Relaxed surfaces of Pd6S (P21/c)

Miller indices refer to the conventional cell with roughly a = 5.7 Å, b = 9.4 Å, c = 8.3 Å, beta = 110.3°. A slab's termination, or an adsorbate's site, needn't be the most stable one. Unless it was free, the lattice is the bulk crystal's, which may come from another functional.

A (010) slab (24 Pd and 4 S atoms), relaxed in RPBE:
28
Lattice="5.7275 0 0 2.8049 8.0065 0 0 0 23.7709" pbc="T T F"
S 4.24 6.005 7.256
Pd 2.808 4.466 8.172
Pd 5.723 4.5 8.17
Pd 2.785 7.531 8.17
Pd 5.689 7.513 8.197
Pd 1.412 2.022 8.701
Pd 4.279 1.979 8.673
Pd 7.104 5.981 10.221
Pd 4.305 6.028 10.267
Pd 5.755 0.571 10.745
Pd 5.708 3.474 10.738
Pd 2.844 0.538 10.752
Pd 2.794 3.437 10.764
S 4.279 2 11.775
S 2.818 6.004 11.996
Pd 7.111 4.541 13.019
Pd 4.293 4.574 13.026
Pd 7.06 7.44 13.007
Pd 4.247 7.477 13.033
Pd 5.767 2.025 13.503
Pd 2.838 1.978 13.55
Pd 2.817 5.982 15.098
Pd 5.678 6.026 15.07
Pd 1.457 0.496 15.601
Pd 4.269 0.463 15.599
Pd 1.423 3.51 15.574
Pd 4.247 3.528 15.601
S 5.702 2.002 16.515

A (010) slab with O added as an adsorbate (1 O, 48 Pd and 8 S atoms), relaxed in RPBE with the first 28 atoms held:
57
Lattice="-2.9226 8.0065 0 -11.455 0 0 0 0 23.7709" pbc="T T F"
S -12.942 6.005 6.006
S -7.215 6.005 6.006
Pd -11.459 4.5 6.92
Pd -8.647 4.466 6.922
Pd -5.732 4.5 6.92
Pd -2.92 4.466 6.922
Pd -11.493 7.513 6.947
Pd -8.67 7.531 6.92
Pd -5.766 7.513 6.947
Pd -2.942 7.531 6.92
Pd -7.176 1.979 7.423
Pd -1.449 1.979 7.423
Pd -10.043 2.022 7.451
Pd -4.315 2.022 7.451
Pd -12.877 6.028 9.017
Pd -10.078 5.981 8.971
Pd -7.149 6.028 9.017
Pd -4.351 5.981 8.971
Pd -8.611 0.538 9.502
Pd -2.883 0.538 9.502
Pd -11.428 0.571 9.495
Pd -5.7 0.571 9.495
Pd -8.661 3.437 9.514
Pd -2.933 3.437 9.514
Pd -11.474 3.474 9.488
Pd -5.747 3.474 9.488
S -7.176 2 10.525
S -1.449 2 10.525
S -8.653 5.855 10.743
S -2.918 5.851 10.738
Pd -10.127 7.318 11.734
Pd -7.211 7.349 11.749
Pd -4.401 7.32 11.723
Pd -12.95 7.358 11.743
Pd -10.083 4.417 11.813
Pd -7.168 4.446 11.809
Pd -4.358 4.423 11.807
Pd -12.887 4.457 11.803
Pd -8.63 1.845 12.286
Pd -2.899 1.849 12.293
Pd -11.43 1.894 12.27
Pd -5.689 1.893 12.251
Pd -11.515 5.92 13.826
Pd -5.786 5.912 13.823
Pd -8.64 5.855 13.861
Pd -2.922 5.855 13.852
Pd -1.487 0.332 14.325
Pd -10.01 0.362 14.326
Pd -7.174 0.365 14.343
Pd -4.315 0.393 14.349
Pd -10.037 3.382 14.348
Pd -4.347 3.346 14.369
Pd -7.206 3.358 14.386
Pd -1.506 3.401 14.361
S -11.499 1.863 15.241
S -5.781 1.858 15.367
O -5.769 1.861 16.861

A (010) slab with O added as an adsorbate (1 O, 48 Pd and 8 S atoms), relaxed in RPBE with the first 28 atoms held:
57
Lattice="-2.9226 8.0065 0 -11.455 0 0 0 0 23.7709" pbc="T T F"
S -12.942 6.005 6.006
S -7.215 6.005 6.006
Pd -11.459 4.5 6.92
Pd -8.647 4.466 6.922
Pd -5.732 4.5 6.92
Pd -2.92 4.466 6.922
Pd -11.493 7.513 6.947
Pd -8.67 7.531 6.92
Pd -5.766 7.513 6.947
Pd -2.942 7.531 6.92
Pd -7.176 1.979 7.423
Pd -1.449 1.979 7.423
Pd -10.043 2.022 7.451
Pd -4.315 2.022 7.451
Pd -12.877 6.028 9.017
Pd -10.078 5.981 8.971
Pd -7.149 6.028 9.017
Pd -4.351 5.981 8.971
Pd -8.611 0.538 9.502
Pd -2.883 0.538 9.502
Pd -11.428 0.571 9.495
Pd -5.7 0.571 9.495
Pd -8.661 3.437 9.514
Pd -2.933 3.437 9.514
Pd -11.474 3.474 9.488
Pd -5.747 3.474 9.488
S -7.176 2 10.525
S -1.449 2 10.525
S -8.663 5.807 10.737
S -2.913 5.866 10.736
Pd -10.115 7.318 11.727
Pd -7.238 7.348 11.729
Pd -4.415 7.322 11.695
Pd -12.949 7.378 11.735
Pd -7.154 4.426 11.816
Pd -4.343 4.417 11.798
Pd -12.885 4.463 11.795
Pd -10.088 4.381 11.854
Pd -8.626 1.849 12.313
Pd -2.911 1.845 12.278
Pd -11.445 1.894 12.315
Pd -5.717 1.912 12.295
Pd -5.75 5.91 13.787
Pd -2.908 5.87 13.823
Pd -11.542 5.966 13.809
Pd -8.644 5.988 13.856
Pd -1.479 0.284 14.308
Pd -10.032 0.354 14.338
Pd -7.194 0.384 14.345
Pd -4.243 0.359 14.313
Pd -4.266 3.373 14.339
Pd -1.499 3.414 14.355
Pd -10.058 3.343 14.488
Pd -7.118 3.434 14.507
O -8.627 4.58 15.249
S -11.568 1.821 15.25
S -5.669 1.832 15.29

A (010) slab with O2H added as an adsorbate (1 H, 2 O, 48 Pd and 8 S atoms), relaxed in RPBE with the first 28 atoms held:
59
Lattice="-2.9226 8.0065 0 -11.455 0 0 0 0 23.7709" pbc="T T F"
S -12.942 6.005 6.006
S -7.215 6.005 6.006
Pd -11.459 4.5 6.92
Pd -8.647 4.466 6.922
Pd -5.732 4.5 6.92
Pd -2.92 4.466 6.922
Pd -11.493 7.513 6.947
Pd -8.67 7.531 6.92
Pd -5.766 7.513 6.947
Pd -2.942 7.531 6.92
Pd -7.176 1.979 7.423
Pd -1.449 1.979 7.423
Pd -10.043 2.022 7.451
Pd -4.315 2.022 7.451
Pd -12.877 6.028 9.017
Pd -10.078 5.981 8.971
Pd -7.149 6.028 9.017
Pd -4.351 5.981 8.971
Pd -8.611 0.538 9.502
Pd -2.883 0.538 9.502
Pd -11.428 0.571 9.495
Pd -5.7 0.571 9.495
Pd -8.661 3.437 9.514
Pd -2.933 3.437 9.514
Pd -11.474 3.474 9.488
Pd -5.747 3.474 9.488
S -7.176 2 10.525
S -1.449 2 10.525
S -8.625 6.036 10.741
S -2.908 6.031 10.745
Pd -10.068 4.567 11.749
Pd -10.121 7.47 11.735
Pd -12.891 4.605 11.779
Pd -7.159 4.599 11.774
Pd -4.351 4.574 11.76
Pd -12.951 7.521 11.79
Pd -7.196 7.511 11.782
Pd -4.367 7.456 11.811
Pd -5.69 2.052 12.236
Pd -8.628 2.015 12.287
Pd -2.893 2.022 12.301
Pd -11.449 2.09 12.299
Pd -8.633 6.014 13.832
Pd -11.466 6.084 13.781
Pd -5.805 6.078 13.835
Pd -2.943 6.073 13.963
Pd -7.183 0.487 14.326
Pd -9.981 0.567 14.342
Pd -4.36 3.507 14.297
Pd -10.017 3.555 14.325
Pd -7.224 3.551 14.347
Pd -4.29 0.526 14.353
Pd -1.477 0.546 14.359
Pd -1.473 3.584 14.407
S -11.455 2.038 15.286
S -5.786 2.017 15.281
O -2.514 5.052 15.738
O -13.185 5.801 16.751
H -2.432 5.942 17.418

A (010) slab with O2H added as an adsorbate (1 H, 2 O, 48 Pd and 8 S atoms), relaxed in RPBE with the first 28 atoms held:
59
Lattice="-2.9226 8.0065 0 -11.455 0 0 0 0 23.7709" pbc="T T F"
S -12.942 6.005 6.006
S -7.215 6.005 6.006
Pd -11.459 4.5 6.92
Pd -8.647 4.466 6.922
Pd -5.732 4.5 6.92
Pd -2.92 4.466 6.922
Pd -11.493 7.513 6.947
Pd -8.67 7.531 6.92
Pd -5.766 7.513 6.947
Pd -2.942 7.531 6.92
Pd -7.176 1.979 7.423
Pd -1.449 1.979 7.423
Pd -10.043 2.022 7.451
Pd -4.315 2.022 7.451
Pd -12.877 6.028 9.017
Pd -10.078 5.981 8.971
Pd -7.149 6.028 9.017
Pd -4.351 5.981 8.971
Pd -8.611 0.538 9.502
Pd -2.883 0.538 9.502
Pd -11.428 0.571 9.495
Pd -5.7 0.571 9.495
Pd -8.661 3.437 9.514
Pd -2.933 3.437 9.514
Pd -11.474 3.474 9.488
Pd -5.747 3.474 9.488
S -7.176 2 10.525
S -1.449 2 10.525
S -8.627 6.026 10.747
S -2.916 5.985 10.745
Pd -10.076 4.551 11.74
Pd -4.414 7.414 11.746
Pd -4.36 4.539 11.804
Pd -12.889 4.561 11.77
Pd -7.152 4.581 11.768
Pd -10.135 7.446 11.751
Pd -12.951 7.472 11.783
Pd -7.215 7.486 11.816
Pd -11.406 2.026 12.233
Pd -8.623 1.979 12.286
Pd -5.684 1.998 12.279
Pd -2.885 1.971 12.305
Pd -11.515 6.026 13.816
Pd -8.692 5.958 13.81
Pd -5.739 5.984 13.928
Pd -2.879 5.963 13.854
Pd -9.975 0.511 14.347
Pd -7.193 0.456 14.345
Pd -1.386 0.505 14.308
Pd -10.046 3.527 14.298
Pd -7.236 3.495 14.324
Pd -4.291 3.473 14.324
Pd -4.256 0.484 14.434
Pd -1.47 3.528 14.357
S -11.446 2.023 15.288
S -5.772 2.006 15.258
O -6.165 6.905 15.751
O -7.01 6.119 16.676
H -6.312 5.736 17.246
